Relaxed structures from a DFT study of W at the coincidence interface of Mo(001) with TiN(001)

They can include metastable forms and reference structures, such as a clean host or a free molecule. Learned potentials proposed many of the starting structures, and made any amorphous part.

A periodic cell (Mo73N36Ti36W), relaxed in r2SCAN with the first 26 atoms held:
146
Lattice="6.3013 6.3013 0 -6.3013 6.3013 0 -0.3913 -0.3913 23.6406" pbc="T T T"
Ti 0.128 2.231 19.224
N -2.032 6.373 19.151
Ti 2.118 4.221 19.257
N -4.114 4.291 19.339
Ti 0.077 6.375 19.267
Ti -2.03 8.482 19.267
Ti 2.101 8.51 19.252
Ti 0.106 10.506 19.252
Ti -2.035 4.213 19.351
N 0.045 4.298 19.352
N 4.235 4.281 19.358
N 2.178 6.338 19.358
Ti -4.191 6.37 19.351
Ti 4.269 6.372 19.354
N 0.043 8.448 19.354
N -4.107 8.45 19.352
N 0.029 0.049 19.465
N -2.054 2.132 19.465
Mo -3.588 4.816 21.495
Mo -0.289 4.812 21.5
Mo 2.977 5.08 21.509
Mo -3.592 8.115 21.5
Mo -0.277 8.128 21.508
Mo -0.518 1.585 21.584
Mo 3.044 7.966 21.555
Mo -0.438 11.449 21.555
Mo 0.067 2.171 0.989
Mo -3.088 5.318 0.977
Mo 0.055 5.321 0.971
Mo 3.194 5.297 0.979
Mo -3.082 8.458 0.973
Mo 0.048 8.452 0.972
Mo 3.191 8.469 0.994
Mo 0.064 11.596 0.993
Mo -1.521 3.743 2.525
Mo 1.633 3.736 2.517
Mo -4.663 6.883 2.525
Mo -1.519 6.885 2.509
Mo 1.624 6.883 2.526
Mo -1.521 10.028 2.525
Mo 1.63 10.034 2.533
Mo 4.78 6.883 2.573
Mo 0.057 2.161 4.115
Mo -3.095 5.309 4.13
Mo 0.055 5.318 4.125
Mo 3.204 5.307 4.133
Mo -3.088 8.46 4.127
Mo 0.054 8.459 4.135
Mo 3.197 8.46 4.136
Mo 0.055 11.601 4.135
Mo -1.528 3.74 5.666
Mo 1.64 3.744 5.664
Mo -4.666 6.876 5.665
Mo -1.522 6.883 5.693
Mo 1.635 6.882 5.696
Mo 4.77 6.874 5.684
Mo -1.523 10.04 5.696
Mo 1.63 10.035 5.695
Mo 0.057 2.16 7.186
Mo -3.097 5.306 7.28
Mo 0.056 5.347 7.281
Mo 3.206 5.307 7.285
Mo -3.058 8.461 7.28
Mo 0.052 8.457 7.254
Mo 3.169 8.46 7.282
Mo 0.056 11.574 7.284
Mo -1.392 3.618 8.737
Mo 1.511 3.614 8.741
Mo -4.786 7.011 8.735
Mo 4.907 7.01 8.739
W -1.611 6.795 8.874
Mo 1.721 6.795 8.87
Mo -1.608 10.125 8.872
Mo 1.728 10.13 8.867
Mo 0.073 8.476 10
Mo 0.057 2.156 10.546
Mo 0.064 5.692 10.64
Mo -2.723 8.467 10.632
Mo 2.849 8.46 10.621
Mo 0.058 11.254 10.619
Mo -2.17 4.394 10.994
Mo 2.287 4.394 10.998
Mo -4.01 6.233 10.995
Mo 4.131 6.233 11.002
Ti 0.059 8.463 12.562
N 0.06 6.351 12.828
N -2.054 8.463 12.824
N 2.173 8.461 12.841
N 0.057 10.576 12.841
N 0.056 2.158 12.891
Ti 0.058 0.115 12.978
Ti -1.988 2.161 12.979
Ti 2.101 2.163 12.987
Ti -4.202 4.201 13.004
Ti 0.06 4.203 12.987
N -2.044 4.264 13.017
N 2.162 4.265 13.026
N -4.141 6.36 13.017
Ti -1.983 6.421 12.997
Ti 2.105 6.423 13.008
N 4.258 6.361 13.03
Ti -1.981 10.508 13.005
Ti -2.039 4.255 15.047
Ti -4.149 6.364 15.047
N -2.045 6.36 15.04
Ti 0.062 6.389 15.045
Ti -2.014 8.467 15.044
N 0.061 8.464 15.03
N -2.053 2.161 15.089
Ti 0.058 2.162 15.123
N -4.14 4.265 15.068
N 0.057 4.274 15.078
Ti 2.154 4.256 15.065
N 4.26 4.266 15.069
N -6.243 6.351 15.089
N 2.163 6.363 15.07
Ti 4.265 6.367 15.066
N -4.13 8.461 15.077
Ti 2.133 8.465 15.072
Ti 0.059 10.537 15.071
Ti 0.041 0.057 17.246
Ti -2.047 2.144 17.246
N 0.056 2.16 17.191
Ti -4.126 4.279 17.179
N -2.044 4.25 17.207
Ti 0.039 4.283 17.196
N 2.159 4.263 17.185
Ti 4.261 4.288 17.197
N -4.155 6.361 17.207
Ti -2.049 6.356 17.184
N 0.066 6.365 17.181
Ti 2.183 6.364 17.196
N 4.263 6.367 17.227
Ti -4.123 8.443 17.195
N -2.039 8.471 17.18
Ti 0.046 8.45 17.201
N 2.159 8.464 17.183
N 0.059 10.563 17.183
Mo -1.913 6.493 22.946
Mo 1.241 3.344 22.989
Mo -1.91 3.367 23.026
Mo -5.039 6.496 23.026
Mo 1.222 6.497 22.988
Mo -1.907 9.628 22.988
Mo 1.232 9.636 22.998
Mo 4.383 6.487 23.175

A periodic cell (Mo73N36Ti36W), relaxed in r2SCAN with the first 26 atoms held:
146
Lattice="6.3013 6.3013 0 -6.3013 6.3013 0 -0.3913 -0.3913 23.6406" pbc="T T T"
Ti 0.128 2.231 19.224
N -2.032 6.373 19.151
Ti 2.118 4.221 19.257
N -4.114 4.291 19.339
Ti 0.077 6.375 19.267
Ti -2.03 8.482 19.267
Ti 2.101 8.51 19.252
Ti 0.106 10.506 19.252
Ti -2.035 4.213 19.351
N 0.045 4.298 19.352
N 4.235 4.281 19.358
N 2.178 6.338 19.358
Ti -4.191 6.37 19.351
Ti 4.269 6.372 19.354
N 0.043 8.448 19.354
N -4.107 8.45 19.352
N 0.029 0.049 19.465
N -2.054 2.132 19.465
Mo -3.588 4.816 21.495
Mo -0.289 4.812 21.5
Mo 2.977 5.08 21.509
Mo -3.592 8.115 21.5
Mo -0.277 8.128 21.508
Mo -0.518 1.585 21.584
Mo 3.044 7.966 21.555
Mo -0.438 11.449 21.555
Mo 0.069 2.171 0.989
Mo -3.087 5.318 0.977
Mo 0.056 5.321 0.971
Mo 3.195 5.297 0.978
Mo -3.08 8.458 0.973
Mo 0.05 8.452 0.972
Mo 3.192 8.469 0.994
Mo 0.065 11.596 0.993
Mo -1.519 3.743 2.525
Mo 1.635 3.736 2.517
Mo -4.661 6.883 2.525
Mo -1.517 6.885 2.508
Mo 1.626 6.883 2.525
Mo -1.519 10.028 2.524
Mo 1.632 10.034 2.534
Mo 4.782 6.883 2.572
Mo 0.059 2.161 4.115
Mo -3.092 5.309 4.132
Mo 0.057 5.318 4.125
Mo 3.207 5.307 4.131
Mo -3.085 8.459 4.128
Mo 0.057 8.459 4.135
Mo 3.2 8.461 4.135
Mo 0.059 11.602 4.135
Mo -1.525 3.742 5.666
Mo 1.643 3.742 5.664
Mo -4.661 6.876 5.666
Mo -1.521 6.882 5.693
Mo 1.637 6.882 5.695
Mo 4.775 6.874 5.682
Mo -1.518 10.037 5.693
Mo 1.635 10.038 5.699
Mo 0.059 2.16 7.186
Mo -3.09 5.311 7.288
Mo 0.059 5.347 7.281
Mo 3.214 5.302 7.277
Mo -3.053 8.46 7.283
Mo 0.058 8.457 7.254
Mo 3.173 8.46 7.28
Mo 0.06 11.574 7.284
Mo -1.393 3.614 8.74
Mo 1.511 3.617 8.737
Mo -4.79 7.01 8.734
Mo 4.904 7.011 8.741
Mo -1.604 6.799 8.875
W 1.728 6.79 8.869
Mo -1.61 10.128 8.871
Mo 1.726 10.127 8.868
Mo 0.055 8.476 9.998
Mo 0.056 2.156 10.546
Mo 0.06 5.692 10.64
Mo -2.737 8.465 10.619
Mo 2.834 8.462 10.634
Mo 0.059 11.254 10.62
Mo -2.173 4.387 10.996
Mo 2.284 4.4 10.996
Mo -4.016 6.229 10.995
Mo 4.125 6.236 11.002
Ti 0.061 8.463 12.562
N 0.058 6.35 12.828
N -2.056 8.463 12.823
N 2.171 8.461 12.842
N 0.055 10.576 12.841
N 0.055 2.158 12.891
Ti 0.056 0.115 12.979
Ti -1.987 2.16 12.985
Ti 2.101 2.164 12.983
Ti -4.205 4.202 13.006
Ti 0.06 4.203 12.987
N -2.045 4.264 13.018
N 2.161 4.265 13.026
N -4.142 6.36 13.018
Ti -1.985 6.423 12.994
Ti 2.102 6.421 13.01
N 4.257 6.36 13.03
Ti -1.984 10.506 13.004
Ti -2.04 4.255 15.046
Ti -4.15 6.364 15.046
N -2.046 6.36 15.039
Ti 0.06 6.389 15.045
Ti -2.016 8.466 15.045
N 0.059 8.464 15.029
N -2.054 2.161 15.09
Ti 0.058 2.162 15.123
N -4.141 4.265 15.069
N 0.056 4.274 15.078
Ti 2.153 4.256 15.065
N 4.259 4.266 15.069
N -6.244 6.351 15.089
N 2.162 6.363 15.07
Ti 4.265 6.367 15.066
N -4.131 8.461 15.076
Ti 2.131 8.465 15.071
Ti 0.058 10.537 15.071
Ti 0.041 0.057 17.246
Ti -2.047 2.144 17.245
N 0.056 2.16 17.191
Ti -4.126 4.279 17.179
N -2.045 4.25 17.207
Ti 0.038 4.283 17.196
N 2.159 4.263 17.185
Ti 4.26 4.288 17.197
N -4.155 6.361 17.207
Ti -2.049 6.356 17.184
N 0.065 6.365 17.181
Ti 2.183 6.364 17.196
N 4.262 6.366 17.227
Ti -4.123 8.443 17.196
N -2.04 8.471 17.18
Ti 0.046 8.45 17.201
N 2.159 8.464 17.184
N 0.059 10.563 17.183
Mo -1.913 6.493 22.946
Mo 1.242 3.344 22.989
Mo -1.909 3.367 23.026
Mo -5.038 6.496 23.025
Mo 1.222 6.497 22.988
Mo -1.906 9.628 22.987
Mo 1.233 9.636 22.999
Mo 4.384 6.487 23.175

A periodic cell (Mo73N36Ti36W), relaxed in r2SCAN with the first 26 atoms held:
146
Lattice="6.3013 6.3013 0 -6.3013 6.3013 0 -0.3913 -0.3913 23.6406" pbc="T T T"
Ti 0.128 2.231 19.224
N -2.032 6.373 19.151
Ti 2.118 4.221 19.257
N -4.114 4.291 19.339
Ti 0.077 6.375 19.267
Ti -2.03 8.482 19.267
Ti 2.101 8.51 19.252
Ti 0.106 10.506 19.252
Ti -2.035 4.213 19.351
N 0.045 4.298 19.352
N 4.235 4.281 19.358
N 2.178 6.338 19.358
Ti -4.191 6.37 19.351
Ti 4.269 6.372 19.354
N 0.043 8.448 19.354
N -4.107 8.45 19.352
N 0.029 0.049 19.465
N -2.054 2.132 19.465
Mo -3.588 4.816 21.495
Mo -0.289 4.812 21.5
Mo 2.977 5.08 21.509
Mo -3.592 8.115 21.5
Mo -0.277 8.128 21.508
Mo -0.518 1.585 21.584
Mo 3.044 7.966 21.555
Mo -0.438 11.449 21.555
Mo 0.069 2.171 0.989
Mo -3.087 5.318 0.977
Mo 0.056 5.321 0.971
Mo 3.195 5.297 0.978
Mo -3.08 8.458 0.973
Mo 0.049 8.452 0.972
Mo 3.192 8.468 0.994
Mo 0.065 11.596 0.993
Mo -1.519 3.743 2.525
Mo 1.635 3.736 2.517
Mo -4.661 6.883 2.523
Mo -1.517 6.885 2.508
Mo 1.626 6.883 2.525
Mo -1.519 10.028 2.524
Mo 1.632 10.034 2.534
Mo 4.782 6.883 2.572
Mo 0.06 2.161 4.113
Mo -3.092 5.309 4.131
Mo 0.058 5.318 4.126
Mo 3.207 5.307 4.131
Mo -3.084 8.46 4.127
Mo 0.058 8.459 4.137
Mo 3.2 8.46 4.136
Mo 0.058 11.601 4.135
Mo -1.524 3.742 5.667
Mo 1.643 3.744 5.665
Mo -4.661 6.876 5.663
Mo -1.519 6.882 5.693
Mo 1.638 6.882 5.695
Mo 4.773 6.873 5.683
Mo -1.519 10.038 5.694
Mo 1.636 10.036 5.699
Mo 0.058 2.161 7.18
Mo -3.087 5.308 7.281
Mo 0.061 5.347 7.285
Mo 3.212 5.305 7.281
Mo -3.05 8.461 7.281
Mo 0.057 8.458 7.254
Mo 3.174 8.459 7.283
Mo 0.059 11.57 7.282
Mo -1.386 3.608 8.738
Mo 1.514 3.61 8.736
Mo -4.789 7.009 8.718
Mo 4.911 7.007 8.74
Mo -1.613 6.793 8.879
Mo 1.729 6.789 8.867
Mo -1.61 10.128 8.871
Mo 1.733 10.135 8.873
Mo 0.072 8.459 9.982
Mo 0.082 2.131 10.552
Mo 0.064 5.68 10.626
Mo -2.721 8.466 10.636
Mo 2.848 8.459 10.619
Mo 0.057 11.24 10.635
Mo -2.175 4.389 10.996
Mo 2.285 4.398 10.998
W -4.023 6.238 11.006
Mo 4.127 6.235 11.003
Ti 0.058 8.466 12.544
N 0.059 6.353 12.825
N -2.053 8.466 12.824
N 2.169 8.46 12.839
N 0.053 10.573 12.842
N 0.053 2.16 12.894
Ti 0.049 0.117 12.979
Ti -1.989 2.161 12.982
Ti 2.099 2.171 12.983
Ti -4.204 4.193 13.004
Ti 0.059 4.204 12.984
N -2.045 4.264 13.018
N 2.161 4.266 13.027
N -4.141 6.36 13.015
Ti -1.975 6.423 12.993
Ti 2.1 6.423 13.007
N 4.255 6.361 13.032
Ti -1.986 10.508 13.007
Ti -2.04 4.255 15.046
Ti -4.149 6.364 15.041
N -2.045 6.36 15.04
Ti 0.06 6.39 15.047
Ti -2.015 8.466 15.043
N 0.059 8.464 15.033
N -2.055 2.161 15.089
Ti 0.059 2.161 15.122
N -4.14 4.264 15.069
N 0.056 4.275 15.077
Ti 2.152 4.257 15.066
N 4.258 4.266 15.07
N -6.244 6.351 15.09
N 2.162 6.363 15.071
Ti 4.264 6.368 15.067
N -4.13 8.461 15.077
Ti 2.13 8.465 15.073
Ti 0.058 10.536 15.069
Ti 0.041 0.057 17.246
Ti -2.047 2.144 17.245
N 0.056 2.161 17.191
Ti -4.127 4.279 17.179
N -2.045 4.25 17.207
Ti 0.038 4.283 17.197
N 2.159 4.263 17.185
Ti 4.26 4.288 17.198
N -4.155 6.361 17.206
Ti -2.05 6.356 17.184
N 0.065 6.365 17.181
Ti 2.183 6.364 17.197
N 4.262 6.367 17.227
Ti -4.123 8.442 17.197
N -2.04 8.471 17.18
Ti 0.045 8.451 17.201
N 2.159 8.464 17.184
N 0.059 10.563 17.183
Mo -1.913 6.493 22.946
Mo 1.241 3.344 22.989
Mo -1.909 3.367 23.026
Mo -5.038 6.496 23.025
Mo 1.222 6.497 22.988
Mo -1.907 9.628 22.988
Mo 1.233 9.636 22.999
Mo 4.384 6.487 23.175

A periodic cell (Mo73N36Ti36W), relaxed in r2SCAN with the first 26 atoms held:
146
Lattice="6.3013 6.3013 0 -6.3013 6.3013 0 -0.3913 -0.3913 23.6406" pbc="T T T"
Ti 0.128 2.231 19.224
N -2.032 6.373 19.151
Ti 2.118 4.221 19.257
N -4.114 4.291 19.339
Ti 0.077 6.375 19.267
Ti -2.03 8.482 19.267
Ti 2.101 8.51 19.252
Ti 0.106 10.506 19.252
Ti -2.035 4.213 19.351
N 0.045 4.298 19.352
N 4.235 4.281 19.358
N 2.178 6.338 19.358
Ti -4.191 6.37 19.351
Ti 4.269 6.372 19.354
N 0.043 8.448 19.354
N -4.107 8.45 19.352
N 0.029 0.049 19.465
N -2.054 2.132 19.465
Mo -3.588 4.816 21.495
Mo -0.289 4.812 21.5
Mo 2.977 5.08 21.509
Mo -3.592 8.115 21.5
Mo -0.277 8.128 21.508
Mo -0.518 1.585 21.584
Mo 3.044 7.966 21.555
Mo -0.438 11.449 21.555
Mo 0.068 2.171 0.99
Mo -3.087 5.318 0.977
Mo 0.055 5.322 0.972
Mo 3.195 5.297 0.979
Mo -3.081 8.459 0.974
Mo 0.049 8.453 0.972
Mo 3.191 8.469 0.995
Mo 0.065 11.597 0.994
Mo -1.52 3.744 2.525
Mo 1.634 3.737 2.517
Mo -4.662 6.884 2.525
Mo -1.518 6.886 2.509
Mo 1.625 6.884 2.526
Mo -1.52 10.029 2.526
Mo 1.631 10.035 2.535
Mo 4.781 6.884 2.573
Mo 0.058 2.162 4.116
Mo -3.094 5.311 4.132
Mo 0.056 5.32 4.127
Mo 3.206 5.309 4.132
Mo -3.086 8.461 4.129
Mo 0.056 8.461 4.137
Mo 3.199 8.462 4.137
Mo 0.057 11.603 4.136
Mo -1.526 3.744 5.668
Mo 1.641 3.745 5.665
Mo -4.663 6.877 5.666
Mo -1.521 6.884 5.694
Mo 1.636 6.884 5.697
Mo 4.772 6.875 5.684
Mo -1.521 10.04 5.697
Mo 1.633 10.038 5.7
Mo 0.058 2.162 7.186
Mo -3.091 5.312 7.283
Mo 3.208 5.308 7.28
Mo 0.058 5.351 7.285
Mo -3.054 8.462 7.284
Mo 0.055 8.46 7.254
Mo 3.17 8.461 7.283
Mo 0.058 11.575 7.285
Mo -1.395 3.617 8.736
Mo 1.513 3.616 8.736
Mo -4.788 7.008 8.735
Mo 4.904 7.008 8.74
Mo -1.608 6.797 8.878
Mo 1.726 6.792 8.873
Mo -1.611 10.129 8.876
Mo 1.729 10.131 8.872
Mo 0.064 8.467 9.988
W 0.057 2.156 10.553
Mo 0.062 5.68 10.634
Mo -2.735 8.465 10.626
Mo 2.849 8.461 10.627
Mo 0.059 11.253 10.626
Mo -2.167 4.382 10.998
Mo 2.282 4.388 11
Mo -4.022 6.236 10.998
Mo 4.137 6.238 11.005
Ti 0.061 8.463 12.546
N 0.059 6.351 12.824
N -2.054 8.462 12.82
N 2.171 8.46 12.837
N 0.057 10.574 12.838
N 0.055 2.157 12.879
Ti 0.057 0.115 12.978
Ti -1.988 2.16 12.979
Ti 2.102 2.163 12.982
Ti -4.203 4.201 13.004
Ti 0.06 4.204 12.982
N -2.045 4.264 13.021
N 2.162 4.265 13.03
N -4.141 6.359 13.021
Ti -1.983 6.421 12.992
Ti 2.103 6.421 13.006
N 4.257 6.36 13.034
Ti -1.983 10.506 13.003
Ti -2.04 4.256 15.047
Ti -4.148 6.363 15.047
N -2.045 6.36 15.039
Ti 0.061 6.388 15.044
Ti -2.015 8.465 15.044
N 0.06 8.464 15.031
N -2.054 2.16 15.089
Ti 0.058 2.162 15.117
N -4.14 4.264 15.068
N 0.057 4.274 15.077
Ti 2.155 4.257 15.066
N 4.26 4.265 15.069
N -6.243 6.351 15.09
N 2.162 6.363 15.069
Ti 4.264 6.366 15.066
N -4.13 8.46 15.076
Ti 2.132 8.464 15.07
Ti 0.059 10.537 15.069
Ti 0.041 0.057 17.247
Ti -2.046 2.144 17.246
N 0.056 2.16 17.189
N -2.044 4.25 17.207
Ti -4.126 4.279 17.179
Ti 0.039 4.282 17.197
N 2.159 4.262 17.185
Ti 4.261 4.287 17.198
N -4.155 6.361 17.207
Ti -2.049 6.356 17.184
N 0.065 6.365 17.18
Ti 2.183 6.364 17.197
N 4.263 6.366 17.226
Ti -4.123 8.443 17.197
N -2.04 8.471 17.18
Ti 0.046 8.45 17.201
N 2.159 8.464 17.183
N 0.059 10.563 17.183
Mo -1.913 6.493 22.947
Mo 1.241 3.345 22.99
Mo -1.909 3.368 23.027
Mo -5.038 6.496 23.026
Mo 1.222 6.498 22.988
Mo -1.907 9.628 22.988
Mo 1.232 9.637 23
Mo 4.383 6.487 23.176

A periodic cell (Mo73N36Ti36W), relaxed in r2SCAN with the first 26 atoms held:
146
Lattice="6.3013 6.3013 0 -6.3013 6.3013 0 -0.3913 -0.3913 23.6406" pbc="T T T"
Ti 0.128 2.231 19.224
N -2.032 6.373 19.151
Ti 2.118 4.221 19.257
N -4.114 4.291 19.339
Ti 0.077 6.375 19.267
Ti -2.03 8.482 19.267
Ti 2.101 8.51 19.252
Ti 0.106 10.506 19.252
Ti -2.035 4.213 19.351
N 0.045 4.298 19.352
N 4.235 4.281 19.358
N 2.178 6.338 19.358
Ti -4.191 6.37 19.351
Ti 4.269 6.372 19.354
N 0.043 8.448 19.354
N -4.107 8.45 19.352
N 0.029 0.049 19.465
N -2.054 2.132 19.465
Mo -3.588 4.816 21.495
Mo -0.289 4.812 21.5
Mo 2.977 5.08 21.509
Mo -3.592 8.115 21.5
Mo -0.277 8.128 21.508
Mo -0.518 1.585 21.584
Mo 3.044 7.966 21.555
Mo -0.438 11.449 21.555
Mo 0.069 2.172 0.989
Mo -3.087 5.319 0.977
Mo 0.056 5.322 0.971
Mo 3.195 5.298 0.979
Mo -3.081 8.46 0.973
Mo 0.049 8.454 0.972
Mo 3.192 8.47 0.994
Mo 0.065 11.597 0.993
Mo -1.519 3.745 2.525
Mo 1.635 3.738 2.517
Mo -4.661 6.885 2.525
Mo -1.517 6.888 2.507
Mo 1.626 6.885 2.525
Mo -1.519 10.03 2.525
Mo 1.632 10.036 2.534
Mo 4.782 6.885 2.572
Mo 0.059 2.164 4.115
Mo -3.092 5.312 4.13
Mo 0.058 5.321 4.126
Mo 3.207 5.31 4.132
Mo -3.085 8.463 4.128
Mo 0.057 8.462 4.135
Mo 3.2 8.463 4.135
Mo 0.058 11.605 4.135
Mo -1.523 3.745 5.666
Mo 1.643 3.747 5.666
Mo -4.662 6.881 5.665
Mo -1.518 6.887 5.69
Mo 1.637 6.884 5.695
Mo 4.773 6.877 5.682
Mo -1.521 10.042 5.696
Mo 1.634 10.039 5.699
Mo 0.059 2.163 7.186
Mo -3.085 5.319 7.28
Mo 3.209 5.31 7.285
Mo 0.06 5.352 7.284
Mo -3.053 8.464 7.283
Mo 0.058 8.463 7.254
Mo 3.173 8.463 7.279
Mo 0.06 11.579 7.281
Mo -1.396 3.614 8.737
Mo 1.511 3.614 8.736
Mo -4.79 7.007 8.735
Mo 4.907 7.01 8.744
Mo -1.608 6.798 8.872
Mo 1.723 6.796 8.87
Mo -1.607 10.127 8.872
W 1.731 10.133 8.868
Mo 0.056 8.458 9.999
Mo 0.057 2.155 10.546
Mo 0.063 5.679 10.628
Mo -2.735 8.465 10.621
Mo 2.836 8.459 10.633
Mo 0.057 11.239 10.633
Mo -2.179 4.385 10.994
Mo 2.288 4.394 10.996
Mo -4.019 6.224 10.995
Mo 4.131 6.233 11.004
Ti 0.061 8.464 12.562
N 0.058 6.349 12.827
N -2.056 8.461 12.823
N 2.171 8.459 12.842
N 0.056 10.574 12.842
N 0.055 2.157 12.891
Ti 0.057 0.115 12.983
Ti -1.988 2.16 12.985
Ti 2.102 2.163 12.982
Ti -4.203 4.2 13.009
Ti 0.059 4.203 12.982
N -2.045 4.263 13.017
N 2.161 4.264 13.026
N -4.142 6.359 13.017
Ti -1.983 6.421 12.993
Ti 2.101 6.419 13.007
N 4.257 6.36 13.031
Ti -1.985 10.504 13.005
Ti -2.039 4.255 15.047
Ti -4.15 6.363 15.047
N -2.045 6.359 15.039
Ti 0.06 6.388 15.045
Ti -2.016 8.465 15.045
N 0.059 8.463 15.03
N -2.054 2.16 15.09
Ti 0.059 2.162 15.123
N -4.141 4.264 15.069
N 0.056 4.274 15.076
Ti 2.153 4.256 15.066
N 4.259 4.265 15.069
N -6.244 6.351 15.091
N 2.162 6.362 15.07
Ti 4.265 6.366 15.066
N -4.13 8.46 15.076
Ti 2.131 8.463 15.071
Ti 0.058 10.535 15.07
Ti 0.041 0.057 17.245
Ti -2.047 2.143 17.245
N 0.056 2.16 17.191
N -2.044 4.25 17.207
Ti -4.126 4.279 17.179
Ti 0.038 4.283 17.197
N 2.159 4.262 17.185
Ti 4.26 4.287 17.198
N -4.155 6.361 17.208
Ti -2.049 6.356 17.184
N 0.065 6.365 17.181
Ti 2.183 6.363 17.196
N 4.262 6.366 17.227
Ti -4.123 8.442 17.196
Ti 0.046 8.45 17.201
N -2.04 8.47 17.18
N 2.159 8.463 17.184
N 0.059 10.563 17.183
Mo -1.912 6.494 22.946
Mo 1.242 3.345 22.989
Mo -1.909 3.368 23.026
Mo -5.038 6.497 23.026
Mo 1.222 6.498 22.988
Mo -1.907 9.629 22.988
Mo 1.232 9.637 22.999
Mo 4.384 6.488 23.175

A periodic cell (Mo73N36Ti36W), relaxed in r2SCAN with the first 26 atoms held:
146
Lattice="6.3013 6.3013 0 -6.3013 6.3013 0 -0.3913 -0.3913 23.6406" pbc="T T T"
Ti 0.128 2.231 19.224
N -2.032 6.373 19.151
Ti 2.118 4.221 19.257
N -4.114 4.291 19.339
Ti 0.077 6.375 19.267
Ti -2.03 8.482 19.267
Ti 2.101 8.51 19.252
Ti 0.106 10.506 19.252
Ti -2.035 4.213 19.351
N 0.045 4.298 19.352
N 4.235 4.281 19.358
N 2.178 6.338 19.358
Ti -4.191 6.37 19.351
Ti 4.269 6.372 19.354
N 0.043 8.448 19.354
N -4.107 8.45 19.352
N 0.029 0.049 19.465
N -2.054 2.132 19.465
Mo -3.588 4.816 21.495
Mo -0.289 4.812 21.5
Mo 2.977 5.08 21.509
Mo -3.592 8.115 21.5
Mo -0.277 8.128 21.508
Mo -0.518 1.585 21.584
Mo 3.044 7.966 21.555
Mo -0.438 11.449 21.555
Mo 0.068 2.174 0.99
Mo -3.087 5.321 0.977
Mo 0.055 5.324 0.972
Mo 3.195 5.3 0.979
Mo -3.081 8.462 0.974
Mo 0.049 8.456 0.973
Mo 3.191 8.472 0.995
Mo 0.065 11.599 0.994
Mo -1.52 3.748 2.525
Mo 1.634 3.74 2.517
Mo -4.662 6.887 2.525
Mo -1.518 6.89 2.509
Mo 1.625 6.887 2.526
Mo -1.52 10.033 2.526
Mo 1.631 10.038 2.535
Mo 4.781 6.888 2.573
Mo 0.058 2.167 4.115
Mo -3.094 5.315 4.132
Mo 0.056 5.325 4.128
Mo 3.206 5.313 4.133
Mo -3.086 8.465 4.128
Mo 0.056 8.465 4.137
Mo 3.199 8.466 4.136
Mo 0.057 11.607 4.136
Mo -1.526 3.749 5.668
Mo 1.642 3.75 5.666
Mo -4.663 6.883 5.667
Mo -1.521 6.889 5.693
Mo 1.636 6.889 5.695
Mo 4.772 6.881 5.684
Mo -1.521 10.046 5.697
Mo 1.634 10.044 5.699
Mo 0.058 2.169 7.186
Mo -3.093 5.318 7.285
Mo 3.21 5.315 7.282
Mo 0.058 5.356 7.286
Mo -3.057 8.47 7.283
Mo 0.055 8.467 7.253
Mo 3.173 8.47 7.282
Mo 0.059 11.583 7.285
Mo -1.39 3.626 8.738
Mo 1.509 3.626 8.739
Mo -4.789 7.019 8.735
Mo 4.906 7.019 8.741
Mo -1.61 6.803 8.874
Mo 1.728 6.798 8.869
Mo -1.612 10.136 8.874
Mo 1.73 10.139 8.87
Mo 0.065 8.471 9.986
Mo 0.058 2.169 10.549
Mo -2.733 8.466 10.624
Mo 2.847 8.461 10.624
Mo 0.059 11.262 10.617
W 0.061 5.703 10.654
Mo -2.172 4.387 11.002
Mo 2.287 4.391 11.004
Mo -4.017 6.232 10.996
Mo 4.13 6.235 11.003
Ti 0.06 8.46 12.535
N 0.059 6.346 12.804
N -2.053 8.46 12.819
N 2.17 8.458 12.836
N 0.056 10.573 12.837
N 0.055 2.155 12.893
Ti 0.057 0.114 12.98
Ti -1.988 2.159 12.981
Ti 2.102 2.162 12.984
Ti -4.205 4.2 13.006
Ti 0.06 4.195 12.986
N -2.047 4.261 13.024
N 2.164 4.261 13.032
N -4.142 6.358 13.019
Ti -1.991 6.419 12.993
Ti 2.11 6.418 13.007
N 4.258 6.359 13.032
Ti -1.981 10.505 13.005
Ti -2.041 4.253 15.048
Ti -4.149 6.362 15.047
N -2.045 6.358 15.039
Ti 0.06 6.386 15.035
Ti -2.014 8.464 15.044
N 0.06 8.461 15.03
N -2.054 2.159 15.09
Ti 0.058 2.161 15.124
N -4.141 4.263 15.069
N 0.056 4.273 15.079
Ti 2.155 4.254 15.067
N 4.26 4.264 15.069
N -6.243 6.349 15.09
N 2.162 6.361 15.069
Ti 4.265 6.365 15.067
N -4.13 8.458 15.077
Ti 2.131 8.463 15.07
Ti 0.058 10.533 15.071
Ti 0.041 0.056 17.246
Ti -2.047 2.143 17.246
N 0.056 2.16 17.192
N -2.044 4.249 17.207
Ti -4.126 4.278 17.178
Ti 0.038 4.283 17.197
N 2.159 4.262 17.185
Ti 4.261 4.286 17.197
N -4.155 6.36 17.208
Ti -2.049 6.356 17.184
N 0.065 6.364 17.178
Ti 2.183 6.363 17.196
N 4.262 6.365 17.227
Ti -4.123 8.442 17.197
Ti 0.046 8.448 17.2
N -2.039 8.47 17.18
N 2.159 8.463 17.183
N 0.059 10.562 17.183
Mo -1.913 6.494 22.947
Mo 1.242 3.346 22.99
Mo -1.909 3.369 23.026
Mo -5.038 6.498 23.026
Mo 1.222 6.499 22.988
Mo -1.907 9.629 22.988
Mo 1.232 9.638 22.999
Mo 4.383 6.489 23.176
